Relaxed structures: amorphous SiO2/HfO2 with an oxide layer of 75% Dy and 25% Ho

Each slab has the added oxide between SiO2 below and HfO2 above. Learned potentials melted, quenched and relaxed it. DFT then relaxed only its middle, for up to 12 steps.

A slab (Dy6Hf24Ho2O108Si24), relaxed in r2SCAN:
164
Lattice="10.5 0 0 0 10.5 0 0 0 29" pbc="T T F"
O 4.413 2.258 5.129
O 3.94 5.146 5.18
O 2.058 3.404 5.318
O 4.41 7.723 5.434
O 5.436 10.142 5.521
O 2.868 0.084 5.59
O 1.858 6.798 5.589
O 9.622 7.086 5.638
Si 3.628 3.621 5.663
O 0.536 1.276 5.827
O 7.02 7.79 5.795
Si 4.308 0.776 5.878
Si 3.434 6.524 5.915
O 0.703 9.109 6.008
Si 5.616 8.594 6.085
Si 0.883 2.815 6.247
O 10.113 3.799 6.159
O 7.891 5.193 6.268
Si 0.564 7.515 6.265
Si 1.424 10.497 6.327
Si 8.194 6.815 6.389
Si 8.693 3.921 6.932
O 8.135 2.381 6.98
O 3.928 3.719 7.252
O 4.317 1.161 7.47
O 3.536 6.479 7.525
O 5.439 8.671 7.701
O 1.507 2.741 7.764
O 1.609 0.13 7.949
O 0.491 7.145 7.862
O 6.822 0.281 7.998
O 8.406 7.182 7.97
Si 4.563 2.6 8.207
Si 7.302 1.797 8.264
O 6.127 2.892 8.305
O 8.848 4.271 8.493
Si 1.221 1.483 8.751
Si 9.74 7.282 8.908
Si 6.03 9.64 8.852
Si 3.642 6.498 9.128
O 10.223 1.346 9.333
O 5.215 6.355 9.572
O 9.866 8.73 9.595
O 4.2 2.817 9.723
O 2.996 7.911 9.675
O 7.856 1.805 9.808
O 4.847 10.251 9.796
O 6.998 8.882 9.887
O 2.839 5.392 10.039
O 2.074 1.549 10.148
Si 8.837 4.77 10.055
O 9.653 6.169 10.054
Si 9.293 1.97 10.538
O 9.859 3.544 10.507
O 7.264 4.877 10.483
Si 3.313 2.249 10.887
Si 5.974 5.78 10.905
Si 2.534 8.04 11.23
Si 10.157 8.98 11.167
Si 4.558 10.213 11.375
O 0.937 7.952 11.525
Si 7.095 8.562 11.467
O 0.229 10.389 11.567
Si 3.167 5.227 11.672
O 2.86 3.466 11.809
O 4.851 4.994 11.79
O 6.577 7.063 11.751
O 3.164 9.466 11.782
O 4.168 1.226 11.857
O 8.652 8.747 11.87
O 3.36 6.957 12.105
O 9.178 1.869 12.163
O 5.906 9.615 12.158
O 9.254 4.999 12.354
Dy 0.511 3.622 12.511
O 1.854 5.314 12.706
Dy 1.246 10.478 13.483
O 1.501 2.126 13.767
Hf 8.679 5.571 14.059
O 6.173 1.424 14.214
Dy 8.402 1.546 14.375
O 8.24 7.542 14.37
Dy 2.214 6.572 14.454
O 1.354 8.537 14.476
O 9.883 10.487 14.579
O 6.69 5.459 14.723
Hf 5.374 10.202 14.703
Dy 3.307 2.43 14.801
O 0.02 6.093 14.826
O 4.908 8.136 14.816
O 3.393 0.1 14.889
O 8.838 3.739 15.059
O 2.897 4.462 15.292
Ho 9.942 8.577 15.431
O 7.173 9.541 15.354
Hf 6.557 7.315 15.466
O 4.835 3.09 16.578
Dy 7.005 4.271 16.64
O 8.148 1.337 16.719
O 2.261 1.49 16.696
Ho 10.433 5.02 16.724
O 8.375 6.225 16.71
O 5.196 0.179 16.821
O 1.989 6.366 16.767
O 5.153 5.847 16.941
Hf 3.029 10.133 16.964
Hf 3.402 4.639 17.224
O 1.318 9.094 17.318
Hf 7.284 10.086 17.273
O 6.536 8.134 17.534
O 8.944 8.965 17.643
O 1.44 3.899 17.703
O 9.019 3.862 17.823
O 3.685 8.477 18.109
Hf 5.073 1.979 18.323
Hf 8.484 7.187 18.419
Hf 1.82 7.474 18.367
Hf 1.733 2.149 18.508
Hf 8.556 2.163 18.518
O 6.669 3.109 18.526
Hf 5.109 7.086 18.517
O 10.408 6.482 18.671
O 3.565 3.234 18.769
O 3.306 0.648 18.87
O 10.402 1.251 18.916
O 6.877 0.606 18.987
O 3.353 6.016 18.967
O 6.88 6.091 19.06
O 1.625 2 20.616
O 5.126 1.998 20.614
O 8.627 1.997 20.614
O 5.125 7.248 20.619
O 8.63 7.247 20.622
O 1.625 7.25 20.624
O 1.628 4.724 20.816
O 5.126 4.724 20.815
O 8.629 4.722 20.814
O 1.628 9.973 20.814
O 5.128 9.972 20.811
O 8.632 9.971 20.814
Hf 3.378 0.587 21.099
Hf 6.88 0.585 21.099
Hf 10.379 0.587 21.101
Hf 3.377 5.838 21.107
Hf 6.879 5.836 21.105
Hf 10.378 5.838 21.108
Hf 5.127 3.248 22.2
Hf 8.628 3.248 22.2
Hf 1.627 3.25 22.202
Hf 1.628 8.503 22.206
Hf 5.128 8.501 22.203
Hf 8.63 8.5 22.205
O 3.38 1.956 22.57
O 6.878 1.956 22.568
O 10.375 1.955 22.573
O 3.377 4.396 22.63
O 6.878 4.396 22.628
O 10.378 4.396 22.63
O 3.383 7.207 22.579
O 6.875 7.208 22.574
O 10.376 7.205 22.582
O 3.377 9.649 22.627
O 6.88 9.649 22.626
O 10.38 9.647 22.63

A slab (Dy6Hf24Ho2O108Si24), relaxed in r2SCAN:
164
Lattice="10.5 0 0 0 10.5 0 0 0 29" pbc="T T F"
O 0.461 9.756 5.108
O 0.655 1.933 5.214
O 9.621 7.134 5.303
O 3.019 0.403 5.541
O 9.746 4.379 5.607
Si 1.363 0.512 5.717
Si 9.87 8.713 5.802
O 8.379 9.39 5.792
Si 10.28 2.947 6.198
O 5.738 10.232 6.221
Si 9.252 5.818 6.251
Si 4.124 10.233 6.598
O 8.962 2.128 6.736
O 7.651 5.815 6.657
O 4.944 6.432 6.735
O 3.642 8.702 6.659
Si 7.14 9.61 6.849
O 2.16 6.698 7.198
O 1.25 0.537 7.334
O 0.056 8.493 7.255
Si 6.43 6.566 7.449
Si 3.674 7.267 7.37
O 0.745 3.134 7.514
O 6.796 8.162 7.512
O 10.139 5.967 7.607
Si 0.728 7.141 7.85
O 7.773 0.113 7.962
O 4.055 0.388 8.092
Si 8.644 1.46 8.188
Si 0.999 1.764 8.371
O 10.056 1.363 9.033
O 6.143 5.999 8.971
O 3.961 7.389 8.965
O 7.647 2.386 9.117
O 2.298 1.884 9.344
Si 3.791 1.195 9.441
O 0.789 7.502 9.409
O 5.002 2.209 9.779
Si 5.063 6.704 9.971
Si 6.58 1.939 10.271
O 3.752 0.043 10.629
O 6.714 0.39 10.595
O 4.425 5.505 10.903
O 5.643 7.822 10.912
Si 0.811 7.688 10.982
O 1.522 6.287 11.444
O 1.655 9.018 11.353
O 6.835 2.801 11.673
O 9.845 7.852 11.684
Si 2.688 10.154 11.815
Ho 5.775 9.615 11.911
O 1.951 1.076 12.144
O 1.817 3.768 12.485
Si 4.702 5.132 12.45
O 4.607 3.5 12.665
Si 1.881 5.382 12.7
Si 5.96 2.593 13.046
O 3.632 9.657 13.008
O 5.958 5.817 13.121
Si 9.147 8.332 13.08
O 7.683 9.035 13.059
Si 1.987 2.297 13.171
O 5.777 1.002 13.334
O 3.361 5.695 13.326
O 9.435 4.37 13.773
O 0.947 5.955 13.894
O 0.531 2.173 13.995
O 8.856 6.908 13.968
O 10.119 9.2 13.99
O 8.296 1.929 14.172
Si 9.57 2.838 14.279
O 2.949 2.012 14.454
O 6.176 3.278 14.549
Si 9.92 5.766 14.501
Dy 7.2 10.472 14.826
Dy 6.512 6.714 14.903
O 5.687 8.79 15.031
Dy 3.766 9.96 15.19
O 2.269 8.391 15.558
Dy 2.711 6.326 15.783
O 9.802 3.049 15.911
Dy 4.371 3.228 15.868
O 2.297 4.106 15.879
O 4.82 5.629 16.008
O 10.363 6.01 16.025
Dy 0.274 9.234 15.995
Hf 1.256 2.476 16.093
O 7.933 5.334 16.09
O 5.38 0.942 16.158
Ho 7.568 3.232 16.186
O 8.919 0.117 16.277
O 1.698 0.496 16.273
O 5.893 3.823 17.549
Hf 9.04 6.014 17.683
O 9.995 7.819 17.692
O 3.353 2.164 17.754
O 3.795 7.25 17.789
O 7.054 9.675 17.906
O 3.703 9.954 17.887
O 7.245 1.78 17.96
O 0.568 2.263 18.025
O 7.016 6.816 17.957
Hf 5.474 0.442 18.131
Hf 5.204 5.775 18.134
Hf 8.715 0.358 18.234
O 0.14 10.172 18.266
Hf 1.991 0.493 18.385
O 3.164 4.911 18.353
O 0.371 5.13 18.438
O 8.567 4.193 18.79
Si 1.809 5.386 19.129
Hf 6.891 3.166 19.447
Hf 3.72 8.403 19.412
Hf 3.581 3.144 19.538
Hf 10.363 3.29 19.523
Hf 7.083 8.236 19.467
Hf 10.482 8.491 19.523
O 1.927 9.342 19.671
O 5.402 9.491 19.717
O 5.288 1.748 19.788
O 5.299 4.364 19.826
O 1.84 6.827 19.849
O 8.737 9.502 19.802
O 8.914 1.834 19.909
O 8.897 6.925 19.881
O 5.319 6.968 19.923
O 2.091 1.632 20.02
O 1.767 4.138 20.169
O 0.102 2.825 21.598
O 3.599 2.826 21.595
O 7.101 2.827 21.596
O 0.105 8.078 21.591
O 3.603 8.076 21.593
O 7.105 8.078 21.592
O 0.102 0.298 21.792
O 3.601 0.299 21.788
O 7.104 0.301 21.79
O 0.099 5.55 21.792
O 3.603 5.55 21.791
O 7.1 5.549 21.79
Hf 1.851 1.413 22.079
Hf 5.353 1.414 22.077
Hf 8.853 1.415 22.081
Hf 1.851 6.663 22.076
Hf 5.352 6.665 22.077
Hf 8.849 6.663 22.078
Hf 0.1 4.077 23.182
Hf 3.601 4.077 23.18
Hf 7.099 4.077 23.18
Hf 0.102 9.325 23.179
Hf 3.601 9.327 23.178
Hf 7.103 9.328 23.178
O 1.851 8.032 23.547
O 5.354 8.033 23.548
O 8.852 8.032 23.549
O 1.852 2.781 23.552
O 5.351 2.781 23.55
O 8.853 2.783 23.553
O 1.851 5.223 23.603
O 5.351 5.223 23.605
O 8.848 5.223 23.606
O 1.852 10.473 23.605
O 5.351 10.473 23.602
O 8.851 10.474 23.607

A slab (Dy6Hf24Ho2O108Si24), relaxed in r2SCAN:
164
Lattice="10.5 0 0 0 10.5 0 0 0 29" pbc="T T F"
O 3.448 8.718 5.127
O 0.634 7.739 5.282
O 6.03 9.548 5.257
O 8.596 8.468 5.615
O 4.009 0.845 5.723
Si 4.506 9.771 5.838
O 7.993 0.663 5.888
Si 2.166 7.961 5.853
O 9.42 3.087 6.007
Si 7.485 9.611 6.03
O 9.349 5.873 6.098
O 2.666 6.396 6.079
O 3.148 3.468 6.191
Si 9.773 7.464 6.171
O 10.472 0.589 6.273
Si 9.185 1.55 6.566
Si 3.411 1.947 6.786
Si 9.834 4.478 6.812
Si 2.521 4.906 6.787
O 0.948 4.583 6.961
O 1.863 9.152 6.967
Si 1.078 0.036 7.329
O 2.069 1.305 7.444
O 4.611 9.432 7.436
O 7.209 9.273 7.593
O 10.144 7.732 7.748
O 4.399 2.02 8.083
O 3.348 5.159 8.144
O 8.902 1.745 8.167
O 9.188 4.302 8.301
Si 5.838 8.989 8.391
O 0.243 10.16 8.669
O 5.655 7.423 8.779
Si 10.218 8.699 9.044
Si 9.2 2.955 9.255
O 8.735 9.003 9.6
Si 4.246 2.038 9.687
Si 2.99 4.908 9.734
O 6.148 9.755 9.885
O 3.759 0.498 10.147
O 0.036 2.618 10.095
O 3.299 3.323 10.06
O 0.699 7.979 10.092
O 1.51 5.482 10.176
O 5.71 2.131 10.317
O 7.971 3.179 10.294
Si 5.193 6.996 10.32
O 4.135 5.799 10.465
Si 7.775 9.633 10.692
O 9.34 6.356 10.828
Si 0.486 6.582 10.891
O 4.421 8.35 10.928
O 7.905 0.665 11.032
O 6.566 6.508 11.008
Si 4.697 9.949 10.958
Si 7.12 2.111 11.151
Si 0.374 2.323 11.731
Si 8.012 6.861 11.709
O 0.758 0.714 11.914
O 7.806 8.525 11.851
O 5.224 0.057 12.306
O 1.504 3.328 12.27
O 9.491 2.627 12.518
O 0.784 6.768 12.458
O 6.642 2.262 12.679
O 2.002 9.087 12.945
O 8.108 6.15 13.109
Si 1.024 10.39 13.314
Si 5.565 1.27 13.448
Si 1.838 7.526 13.515
O 3.143 6.569 13.63
Dy 9.565 4.382 13.692
Dy 2.96 4.143 13.808
O 4.253 2.083 13.886
O 10.213 9.888 14.121
O 1.63 0.939 14.395
O 1.058 4.897 14.598
O 6.14 0.42 14.663
O 7.68 4.269 14.85
Dy 6.601 6.191 14.953
O 1.335 7.703 15.056
O 4.537 5.074 15.427
O 5.318 7.915 15.396
O 7.908 7.855 15.398
O 9.871 3.188 15.584
Ho 3.317 0.935 15.796
O 2.733 3.223 15.837
Ho 9.835 8.504 15.831
Dy 10.223 1.044 15.881
Hf 6.644 9.417 15.928
Dy 3.433 7.016 15.968
O 8.537 10.255 16.111
Hf 1.021 4.218 16.435
Hf 8.15 3.945 16.704
O 4.673 9.983 16.823
O 1.439 10.266 16.904
O 7.157 5.7 17.113
O 6.215 3.097 17.233
Hf 4.307 3.933 17.177
O 9.849 5.309 17.177
O 2.137 5.662 17.24
O 8.574 2.105 17.572
O 3.835 1.944 17.655
O 0.857 2.418 17.728
O 4.686 5.8 17.989
O 6.787 9.219 18.01
O 9.893 9.043 18.161
O 3.035 8.173 18.255
Hf 1.411 9.383 18.688
Hf 4.71 9.44 18.706
Hf 6.781 2.226 19.03
O 3.088 3.909 18.992
Hf 6.475 5.86 18.978
Hf 2.449 2.031 19.076
Hf 9.8 2.292 19.123
O 8.312 4.098 19.075
Hf 9.741 5.789 19.101
O 3.058 0.061 19.261
Dy 2.871 6.106 19.261
O 8.245 7.109 19.317
Hf 8.267 9.268 19.267
O 5.664 0.638 19.59
O 0.593 0.718 19.622
O 8.391 0.789 19.609
O 0.669 7.241 19.555
O 5.797 3.968 19.655
O 0.312 4.068 19.686
O 5.457 7.58 19.656
O 1.808 5.773 21.245
O 7.058 5.777 21.248
O 1.808 9.276 21.25
O 1.806 2.285 21.251
O 7.056 2.275 21.252
O 7.059 9.271 21.251
O 4.531 2.275 21.444
O 9.779 2.28 21.442
O 4.533 5.774 21.442
O 9.782 5.777 21.438
O 4.532 9.274 21.442
O 9.784 9.28 21.444
Hf 0.396 0.53 21.734
Hf 5.647 0.524 21.735
Hf 0.399 4.028 21.732
Hf 5.648 4.026 21.734
Hf 0.399 7.526 21.729
Hf 5.651 7.524 21.735
Hf 3.062 2.276 22.833
Hf 8.313 2.277 22.835
Hf 3.063 5.774 22.83
Hf 8.316 5.775 22.832
Hf 3.064 9.273 22.832
Hf 8.314 9.274 22.833
O 1.77 0.532 23.204
O 7.019 0.525 23.204
O 1.771 4.032 23.207
O 7.022 4.029 23.204
O 1.772 7.525 23.201
O 7.023 7.526 23.208
O 4.21 0.523 23.257
O 9.46 0.528 23.26
O 4.213 4.025 23.258
O 9.463 4.027 23.257
O 4.212 7.524 23.258
O 9.464 7.525 23.254

A slab (Dy6Hf24Ho2O108Si24), relaxed in r2SCAN:
164
Lattice="10.5 0 0 0 10.5 0 0 0 29" pbc="T T F"
O 6.463 9.793 5.207
O 0.962 0.732 5.261
O 8.982 10.395 5.268
O 8.366 7.775 5.445
O 3.79 0.089 5.489
O 9.45 2.54 5.509
O 7.145 3.904 5.588
O 9.337 5.275 5.818
Si 7.912 9.303 5.786
Si 9.97 1.032 5.868
O 4.889 5.607 5.891
O 4.597 8.189 5.936
Si 5.062 9.721 6.045
Si 2.286 0.317 6.125
O 4.737 3.018 6.131
Si 8.681 3.822 6.156
Si 5.747 4.28 6.323
Si 9.066 6.73 6.5
Si 4.341 6.861 6.796
O 0.046 7.358 6.83
O 1.889 9.407 6.837
O 2.49 1.681 6.998
O 2.732 6.909 7.142
Si 3.699 2.698 7.321
Si 1.471 7.931 7.394
O 7.829 9.237 7.42
O 9.979 0.842 7.484
O 5.452 10.163 7.584
O 8.748 3.639 7.776
O 8.011 6.479 7.76
O 3.157 4.156 7.861
O 6.177 4.528 7.874
O 5.326 6.929 8.106
O 4.516 2.015 8.54
O 0.675 4.201 8.5
Si 6.609 5.971 8.48
Si 6.807 9.943 8.475
O 7.666 0.763 8.926
Si 9.306 0.796 8.949
Si 9.746 3.663 9.043
O 1.184 8.144 8.992
Si 2.158 4.221 9.152
O 9.757 2.168 9.694
O 9.864 9.973 9.678
O 6.463 9.111 9.801
O 9.307 7.365 9.907
O 2.609 2.944 10.048
O 7.037 5.926 10.025
Si 10.454 8.5 9.979
Si 3.986 2.039 10.095
O 9.31 4.68 10.211
O 2.159 5.495 10.163
O 3.456 0.514 10.404
Si 8.579 6.069 10.553
O 5.047 2.484 11.234
Si 6.576 9.211 11.412
O 0.404 8.535 11.539
Si 2.828 5.561 11.648
O 4.381 5.837 11.587
Si 3.686 10.301 11.819
O 2.962 8.878 11.94
O 6.404 7.757 12.029
O 7.869 9.98 11.972
O 5.317 10.122 11.998
O 8.548 6.25 12.154
O 2.656 4.24 12.603
Si 1.62 8.249 12.603
Ho 5.179 4.206 12.732
O 1.98 6.63 12.666
Ho 6.81 1.323 12.899
O 3.134 0.748 13.015
Si 7.316 6.89 13.033
O 7.131 3.329 13.259
O 6.486 5.75 13.741
Dy 9.405 9.511 13.784
O 1.027 8.786 13.969
O 8.018 7.854 14.128
O 8.331 0.802 14.307
Si 3.694 0.732 14.536
O 5.244 1.32 14.521
Dy 2.361 5.014 14.552
O 4.314 4.194 14.859
Dy 7.761 4.407 15.11
O 3.733 9.703 15.078
O 2.99 1.763 15.565
O 9.33 6.001 15.718
O 6.462 9.114 16.03
O 9.293 9.251 16.037
O 1.055 4.353 16.06
Hf 4.74 2.781 16.222
O 6.71 2.817 16.223
Dy 7.511 0.631 16.291
Hf 7.997 7.618 16.251
O 6.694 5.858 16.38
Hf 4.635 9.355 16.762
O 5.139 0.805 17.419
O 9.211 1.351 17.385
Hf 0.106 5.623 17.388
Dy 0.586 2.576 17.623
O 4.326 7.502 17.557
O 9.3 4.099 17.691
O 4.504 4.186 17.724
Dy 0.424 9.042 17.71
O 9.441 7.354 17.787
O 2.784 9.6 17.795
O 1.55 7.102 17.929
Hf 5.646 6.008 18.031
O 6.906 7.681 18.177
O 2.549 2.149 18.499
O 7.34 10.283 18.61
O 0.611 0.507 18.698
O 1.44 4.471 18.678
Hf 2.998 7.731 19.19
Hf 9.021 0.696 19.262
Hf 5.817 0.79 19.34
Hf 3.212 3.916 19.3
Hf 2.506 0.303 19.431
Hf 8.342 3.941 19.427
O 7.014 5.476 19.419
O 7.283 2.211 19.457
Hf 8.361 7.364 19.463
O 4.094 5.902 19.721
O 9.468 9.177 19.76
O 4.495 9.611 19.789
O 9.855 2.499 19.892
O 9.587 5.759 19.856
O 4.519 2.274 19.954
O 1.715 9.037 19.955
O 3.185 0.568 21.512
O 8.438 0.574 21.498
O 3.185 4.058 21.519
O 8.438 4.07 21.498
O 3.188 7.556 21.512
O 8.44 7.568 21.495
O 0.463 0.57 21.708
O 5.708 0.57 21.696
O 0.463 4.068 21.711
O 5.71 4.068 21.701
O 0.466 7.571 21.703
O 5.712 7.566 21.692
Hf 4.59 2.318 21.998
Hf 9.847 2.32 21.99
Hf 4.593 5.816 21.997
Hf 9.848 5.82 21.986
Hf 4.595 9.316 21.989
Hf 9.85 9.32 21.987
Hf 1.93 0.566 23.099
Hf 7.179 0.571 23.081
Hf 1.928 4.065 23.103
Hf 7.182 4.071 23.083
Hf 1.93 7.565 23.097
Hf 7.181 7.569 23.078
O 8.47 5.824 23.45
O 8.469 9.321 23.448
O 0.778 2.317 23.527
O 3.221 2.31 23.476
O 6.03 2.32 23.517
O 8.469 2.324 23.455
O 0.778 5.82 23.523
O 3.22 5.815 23.471
O 6.03 5.823 23.517
O 0.779 9.318 23.524
O 3.222 9.311 23.46
O 6.03 9.32 23.511

A slab (Dy6Hf24Ho2O108Si24), relaxed in r2SCAN:
164
Lattice="10.5 0 0 0 10.5 0 0 0 29" pbc="T T F"
O 3.967 4.629 5.124
O 3.258 1.998 5.36
O 1.226 3.705 5.416
O 4.621 7.228 5.457
Si 2.859 3.557 5.719
O 6.643 5.344 5.787
Si 5.016 5.669 5.871
O 6.356 9.007 6.122
O 9.648 1.973 6.188
O 9.304 4.615 6.167
O 8.404 7.239 6.225
O 3.869 9.921 6.176
O 8.76 9.915 6.349
Si 10.417 3.417 6.398
Si 4.815 8.59 6.391
Si 3.644 0.997 6.606
Si 8.084 5.656 6.552
Si 7.81 8.662 6.754
Si 8.967 0.831 7.137
O 5.014 1.647 7.195
O 2.965 3.715 7.331
O 4.716 5.544 7.449
O 2.458 1.23 7.748
O 7.546 1.38 7.695
O 0.539 3.223 7.917
O 4.599 8.04 7.921
O 2.336 6.853 8.105
O 8.011 5.58 8.181
Si 6.07 1.26 8.342
Si 2.073 2.758 8.283
Si 3.93 6.607 8.347
O 9.85 0.458 8.431
O 7.625 8.585 8.387
O 5.637 10.237 8.71
O 10.43 6.488 8.905
O 0.984 8.976 8.996
Si 1.25 7.389 9.177
Si 9.063 5.792 9.395
Si 6.987 9.464 9.559
Si 10.157 9.966 9.627
O 5.46 2.05 9.691
O 2.77 2.838 9.766
O 4.256 6.406 9.903
O 9.18 4.274 9.964
O 8.526 9.825 10.118
Si 4.032 2.05 10.57
O 8.673 6.726 10.705
O 1.83 7.083 10.677
O 0.297 0.065 10.925
O 6.303 9.009 10.974
O 3.379 0.735 11.204
Si 3.305 6.592 11.206
Si 9.204 3.767 11.483
O 8.713 2.239 11.613
O 3.143 5.065 11.72
O 4.499 2.923 11.943
O 0.252 3.976 11.959
Si 8.581 6.458 12.302
O 3.902 7.51 12.348
O 8.302 4.835 12.393
Dy 1.639 0.266 12.46
Si 6.916 9.063 12.478
O 8.043 10.211 12.628
Si 3.673 4.014 12.784
Si 8.716 1.165 12.867
O 7.481 7.526 12.852
O 9.864 6.815 13.269
O 2.269 3.248 13.429
Si 0.935 4.26 13.384
O 1.509 8.532 13.449
O 10.231 1.048 13.496
O 1.652 5.741 13.616
O 5.892 9.183 13.718
Si 0.824 7.176 13.925
O 7.886 1.913 14.042
Ho 3.771 8.818 13.993
O 4.357 4.552 14.153
O 3.014 0.281 14.256
O 10.337 4.119 14.537
Dy 6.59 3.539 14.808
O 7.334 5.537 14.941
Dy 6.578 7.456 15.19
Ho 3.146 1.969 15.438
Dy 9.793 2.076 15.458
O 0.916 6.964 15.557
O 4.344 7.574 15.735
Dy 2.986 5.796 15.811
Dy 9.312 5.634 15.942
O 1.278 2.65 16.075
O 5.016 2.722 16.066
O 8.43 7.795 16.061
O 8.275 3.393 16.19
O 3.001 4.286 17.515
O 9.905 1.696 17.749
O 6.368 6.904 17.682
O 2.896 9.387 17.705
O 6.403 9.379 17.673
O 3.056 1.685 17.764
O 10.066 4.265 17.758
O 2.85 6.861 17.769
O 10.016 9.418 17.764
O 6.47 4.228 17.859
O 9.978 6.863 17.874
O 6.561 1.704 17.966
Hf 4.672 8.234 18.016
Hf 8.232 8.259 18.017
Hf 1.247 2.984 18.067
Hf 4.847 2.959 18.096
Hf 8.174 3.046 18.204
Hf 1.173 8.269 18.157
Hf 2.973 0.316 19.296
Hf 6.453 0.271 19.324
Hf 9.951 0.344 19.309
Hf 2.986 5.565 19.343
Hf 6.452 5.65 19.304
Hf 10.02 5.566 19.388
O 4.673 4.466 19.547
O 4.683 9.677 19.492
O 8.209 9.742 19.49
O 1.307 4.446 19.556
O 8.248 4.519 19.597
O 1.223 9.696 19.595
O 1.227 1.718 19.705
O 4.687 7.019 19.705
O 8.158 7.025 19.726
O 4.7 1.698 19.774
O 8.312 1.737 19.828
O 1.224 7.01 19.787
O 2.974 0.597 21.449
O 6.471 0.599 21.447
O 9.969 0.596 21.444
O 2.974 5.847 21.447
O 6.467 5.847 21.449
O 9.972 5.846 21.444
O 2.975 3.124 21.64
O 6.468 3.124 21.641
O 9.973 3.122 21.639
O 2.974 8.373 21.64
O 6.47 8.375 21.639
O 9.972 8.373 21.639
Hf 1.224 2.008 21.927
Hf 4.721 2.006 21.931
Hf 8.221 2.008 21.929
Hf 1.222 7.259 21.926
Hf 4.722 7.256 21.93
Hf 8.221 7.259 21.928
Hf 2.974 4.593 23.031
Hf 6.471 4.593 23.033
Hf 9.973 4.593 23.028
Hf 2.974 9.843 23.031
Hf 6.473 9.844 23.031
Hf 9.973 9.846 23.029
O 1.218 0.639 23.401
O 4.726 0.637 23.407
O 8.224 0.638 23.404
O 1.219 5.887 23.397
O 4.722 5.886 23.405
O 8.224 5.885 23.398
O 1.225 3.445 23.454
O 4.72 3.443 23.462
O 8.221 3.444 23.455
O 1.225 8.698 23.452
O 4.723 8.694 23.458
O 8.221 8.695 23.454

A slab (Dy6Hf24Ho2O108Si24), relaxed in r2SCAN:
164
Lattice="10.5 0 0 0 10.5 0 0 0 30" pbc="T T F"
O 2.502 4.258 5.459
O 5.231 5.897 5.681
O 10.445 3.09 5.878
Si 3.899 4.96 6.109
O 7.493 2.953 6.303
O 7.966 6.501 6.338
O 4.702 3.563 6.436
Si 1.437 3.488 6.472
Si 9.06 3.06 6.818
Si 6.396 6.218 6.825
O 0.376 6.528 6.851
O 2.119 2.193 7.136
O 3.147 6.063 7.081
Si 6.14 3.351 7.185
Si 9.309 6.097 7.221
O 9.16 4.525 7.462
O 5.918 7.503 7.681
O 1.319 4.409 7.832
O 6.425 4.864 7.762
Si 1.668 5.991 7.771
O 9.197 1.808 7.851
O 5.834 2.175 8.255
O 5.696 10.062 8.419
O 3.481 0.656 8.501
Si 2.323 1.757 8.689
O 9.209 6.753 8.669
Si 6.169 8.598 8.841
Si 5.029 0.92 8.919
O 7.749 8.847 9.032
O 0.892 1.212 9.21
Si 9.854 1.72 9.334
O 1.892 6.64 9.251
Si 8.825 7.893 9.711
O 2.985 2.637 9.922
O 9.737 3.209 9.945
O 10.096 8.788 10.227
O 9.091 0.698 10.324
O 5.518 8.338 10.279
O 4.908 0.887 10.534
Si 2.287 7.164 10.751
O 2.735 8.681 10.769
O 8.129 7.307 11.057
Si 9.872 10.061 11.219
Si 3.892 2.286 11.301
O 5.383 2.927 11.426
Si 9.234 3.811 11.353
O 7.652 4.153 11.356
O 3.466 6.205 11.409
O 10.005 5.197 11.552
Dy 4.404 9.515 11.58
O 1.123 7.081 11.9
O 0.522 0.2 12.081
O 3.135 3.663 12.189
O 3.277 1.162 12.337
Si 6.386 3.794 12.283
O 8.675 9.616 12.335
O 9.658 2.751 12.499
Si 3.802 5.112 12.54
Si 8.147 8.017 12.508
Si 0.026 6.217 12.666
O 5.427 5.026 12.795
Dy 1.278 1.976 13.031
O 9.344 7.169 13.28
O 6.787 8.128 13.319
O 6.973 3.069 13.62
Dy 8.431 1.249 13.676
O 0.655 5.301 13.855
O 3.232 5.572 14.043
O 10.313 1.368 14.668
O 2.217 3.24 14.78
Si 1.901 4.838 14.792
O 6.896 10.49 14.929
O 5.976 6.251 15.487
Ho 6.726 8.265 15.493
Dy 6.459 4.144 15.592
O 5.492 1.958 15.944
O 8.078 1.948 16.046
O 9.94 6.757 15.989
Si 6.746 0.988 16.197
O 0.028 3.986 16.174
O 2.007 5.487 16.263
Ho 4.003 6.468 16.33
O 0.919 9.022 16.342
Hf 10.122 1.983 16.532
Dy 3.471 2.381 16.472
O 8.632 8.948 16.514
Si 9.722 5.305 16.645
O 4.849 8.583 16.583
O 8.207 4.779 16.739
Si 10.076 8.228 16.674
O 1.497 1.399 16.847
O 4.633 4.337 16.785
O 6.702 0.273 17.686
O 3.511 0.52 17.943
Hf 1.605 10.147 17.926
O 9.98 0.431 18.094
O 10.001 5.589 18.262
O 3.366 5.88 18.44
O 10.082 8.242 18.358
Hf 4.832 9.473 18.437
O 9.919 3.016 18.486
Dy 1.469 4.472 18.534
O 2.949 8.605 18.53
O 3.225 3.097 18.566
O 6.6 3.116 18.564
O 6.553 5.632 18.584
O 6.69 8.4 18.555
Hf 8.368 9.575 18.649
Hf 8.231 4.424 18.916
Hf 4.881 4.491 18.926
O 1.458 0.583 19.779
O 4.985 0.58 19.963
O 8.279 0.616 19.992
Hf 3.188 1.693 20.006
Hf 10.173 1.714 19.984
Hf 3.042 7.168 20.032
Hf 6.601 1.77 20.052
O 1.36 5.878 20.116
Hf 6.577 7.025 20.066
Hf 10.203 7.05 20.068
O 8.419 5.899 20.275
O 4.84 8.41 20.345
O 4.847 5.891 20.424
O 8.464 8.454 20.426
O 1.333 3.017 20.451
O 4.862 3.102 20.517
O 8.363 3.122 20.517
O 1.292 8.332 20.558
O 3.108 1.978 22.137
O 6.611 1.98 22.136
O 10.111 1.978 22.136
O 3.11 7.228 22.139
O 6.614 7.229 22.138
O 10.112 7.228 22.138
O 3.115 4.504 22.332
O 6.616 4.507 22.33
O 10.117 4.505 22.333
O 3.114 9.754 22.333
O 6.615 9.755 22.33
O 10.115 9.754 22.332
Hf 1.365 3.39 22.622
Hf 4.865 3.391 22.62
Hf 8.365 3.392 22.62
Hf 1.364 8.64 22.624
Hf 4.864 8.642 22.622
Hf 8.364 8.641 22.623
Hf 3.115 0.727 23.721
Hf 6.616 0.728 23.719
Hf 10.115 0.727 23.72
Hf 3.117 5.975 23.723
Hf 6.617 5.976 23.722
Hf 10.117 5.976 23.723
O 1.361 2.02 24.095
O 4.862 2.021 24.091
O 8.362 2.021 24.092
O 1.368 4.828 24.148
O 4.868 4.829 24.146
O 8.366 4.83 24.146
O 1.362 7.27 24.098
O 4.863 7.271 24.094
O 8.365 7.271 24.096
O 1.366 10.079 24.147
O 4.867 10.08 24.145
O 8.365 10.079 24.146
